Relaxed surfaces of Er2Cu11Ga6 (R-3m)

Miller indices refer to the conventional cell with roughly a = 8.7 Å, c = 12.6 Å. A slab's termination, or an adsorbate's site, needn't be the most stable one. Unless it was free, the lattice is the bulk crystal's, which may come from another functional.

A (11-20) slab (22 Cu, 4 Er and 12 Ga atoms), relaxed in RPBE with the first 19 atoms held:
38
Lattice="6.6547 0 0 1.5623 9.8248 0 0 0 22.8143" pbc="T T F"
Cu 4.703 1.524 6.715
Cu 3.514 8.301 6.715
Ga 2.304 0.988 7.049
Ga 5.913 8.837 7.049
Ga 5.027 4.008 7.203
Cu 0.781 4.912 7.155
Ga 3.19 5.817 7.203
Cu 6.927 2.469 7.313
Cu 1.29 7.356 7.313
Cu 0 0 7.617
Cu 2.518 3.46 8.196
Cu 5.699 6.365 8.196
Ga 1.196 1.546 9.503
Er 4.64 1.57 9.503
Cu 6.62 3.937 9.503
Cu 4.109 4.912 9.503
Cu 1.597 5.888 9.503
Er 3.577 8.255 9.503
Ga 7.021 8.279 9.503
Cu 2.51 3.477 10.765
Cu 5.707 6.348 10.765
Cu 0 0 11.3
Cu 7.023 2.475 11.682
Ga 5.023 3.927 11.687
Ga 3.194 5.898 11.687
Cu 1.194 7.349 11.682
Ga 2.487 1.007 11.785
Ga 5.73 8.818 11.785
Cu 0.781 4.912 12.102
Cu 4.985 1.422 12.803
Cu 3.232 8.403 12.803
Cu 0.829 0.999 13.725
Er 2.763 3.428 13.708
Er 5.454 6.396 13.708
Cu 7.388 8.826 13.725
Cu 3.327 0 14.007
Ga 6.182 3.32 14.137
Ga 2.035 6.505 14.137

A (11-20) slab (22 Cu, 4 Er and 12 Ga atoms), relaxed in RPBE with the first 19 atoms held:
38
Lattice="6.6547 0 0 1.5623 9.8248 0 0 0 22.8143" pbc="T T F"
Ga 6.164 3.332 6.192
Ga 2.053 6.493 6.192
Cu 3.327 0 6.319
Cu 0.826 0.995 6.558
Er 2.771 3.419 6.596
Er 5.446 6.406 6.596
Cu 7.391 8.83 6.558
Cu 4.976 1.429 7.516
Cu 3.241 8.396 7.516
Cu 0.781 4.912 8.196
Ga 2.437 0.982 8.536
Ga 5.78 8.843 8.536
Cu 0.391 2.456 8.6
Cu 1.172 7.369 8.6
Ga 4.999 3.931 8.664
Ga 3.218 5.894 8.664
Cu 0 0 9.005
Cu 2.518 3.46 9.503
Cu 5.699 6.365 9.503
Er 4.679 1.55 10.647
Er 3.538 8.274 10.647
Cu 6.616 3.926 10.714
Cu 1.601 5.899 10.714
Ga 1.289 1.551 10.85
Ga 6.928 8.274 10.85
Cu 4.109 4.912 10.858
Cu 2.699 3.264 12.347
Cu 5.518 6.561 12.347
Cu 0 0 12.622
Cu 6.952 2.466 12.983
Cu 0.781 4.912 12.961
Cu 1.265 7.358 12.983
Ga 5.095 4.052 13.08
Ga 3.122 5.772 13.08
Ga 2.263 0.907 13.36
Ga 5.954 8.918 13.36
Cu 4.651 1.597 13.469
Cu 3.566 8.228 13.469

A (11-20) slab with S added as an adsorbate (22 Cu, 4 Er, 12 Ga and 1 S atoms), relaxed in RPBE with the first 19 atoms held:
39
Lattice="6.6547 0 0 1.5623 9.8248 0 0 0 22.8143" pbc="T T F"
Cu 4.703 1.524 6.715
Cu 3.514 8.301 6.715
Ga 2.304 0.988 7.049
Ga 5.913 8.837 7.049
Ga 5.027 4.008 7.203
Cu 0.781 4.912 7.155
Ga 3.19 5.817 7.203
Cu 6.927 2.469 7.313
Cu 1.29 7.356 7.313
Cu 0 0 7.617
Cu 2.518 3.46 8.196
Cu 5.699 6.365 8.196
Ga 1.196 1.546 9.503
Er 4.64 1.57 9.503
Cu 6.62 3.937 9.503
Cu 4.109 4.912 9.503
Cu 1.597 5.888 9.503
Er 3.577 8.255 9.503
Ga 7.021 8.279 9.503
Cu 2.508 3.485 10.792
Cu 5.727 6.315 10.792
Cu 8.194 9.817 11.312
Cu 7.013 2.473 11.629
Ga 5.01 3.944 11.721
Ga 3.189 5.882 11.678
Cu 1.202 7.335 11.66
Ga 2.499 1.006 11.771
Ga 5.714 8.754 11.809
Cu 0.795 4.905 12.236
Cu 4.975 1.431 12.799
Cu 3.219 8.38 12.765
Cu 0.851 0.946 13.68
Cu 7.349 8.863 13.733
Er 2.826 3.414 13.834
Er 5.295 6.37 13.854
Cu 4.877 9.822 13.983
Ga 6.31 3.21 14.086
Ga 1.773 6.606 14.17
S 3.413 5.428 15.49

A (11-20) slab with S added as an adsorbate (22 Cu, 4 Er, 12 Ga and 1 S atoms), relaxed in RPBE with the first 19 atoms held:
39
Lattice="6.6547 0 0 1.5623 9.8248 0 0 0 22.8143" pbc="T T F"
Cu 4.703 1.524 6.715
Cu 3.514 8.301 6.715
Ga 2.304 0.988 7.049
Ga 5.913 8.837 7.049
Ga 5.027 4.008 7.203
Cu 0.781 4.912 7.155
Ga 3.19 5.817 7.203
Cu 6.927 2.469 7.313
Cu 1.29 7.356 7.313
Cu 0 0 7.617
Cu 2.518 3.46 8.196
Cu 5.699 6.365 8.196
Ga 1.196 1.546 9.503
Er 4.64 1.57 9.503
Cu 6.62 3.937 9.503
Cu 4.109 4.912 9.503
Cu 1.597 5.888 9.503
Er 3.577 8.255 9.503
Ga 7.021 8.279 9.503
Cu 2.494 3.505 10.797
Cu 5.723 6.319 10.797
Cu 0 0 11.331
Cu 7.016 2.476 11.63
Cu 1.201 7.349 11.63
Ga 5.021 3.941 11.703
Ga 3.196 5.884 11.703
Ga 2.5 1.034 11.79
Ga 5.717 8.791 11.79
Cu 0.781 4.912 12.265
Cu 4.973 1.465 12.797
Cu 3.244 8.36 12.797
Cu 0.858 0.939 13.7
Cu 7.359 8.886 13.7
Er 2.861 3.416 13.856
Er 5.356 6.408 13.856
Cu 3.327 0 13.986
Ga 6.337 3.2 14.122
Ga 1.88 6.625 14.122
S 4.109 4.912 15.555
